Relaxed surfaces of CeN2Ba2 (P4/nmm)

Miller indices refer to the conventional cell with roughly a = 3.7 Å, c = 17.3 Å. A slab's termination, or an adsorbate's site, needn't be the most stable one. Unless it was free, the lattice is the bulk crystal's, which may come from another functional.

A (001) slab (4 Ba, 2 Ce and 4 N atoms), relaxed in r2SCAN+rVV10 with the first 4 atoms held:
10
Lattice="3.7839 0 0 0 3.7839 0 0 0 31.1871" pbc="T T F"
Ba 2.838 2.838 15.397
N 0.946 0.946 16.023
Ce 0.946 0.946 18.101
N 2.838 2.838 18.304
Ba 2.838 2.838 7.894
Ba 0.946 0.946 11.623
N 0.946 0.946 20.397
Ce 2.838 2.838 20.584
N 2.838 2.838 22.665
Ba 0.946 0.946 23.278
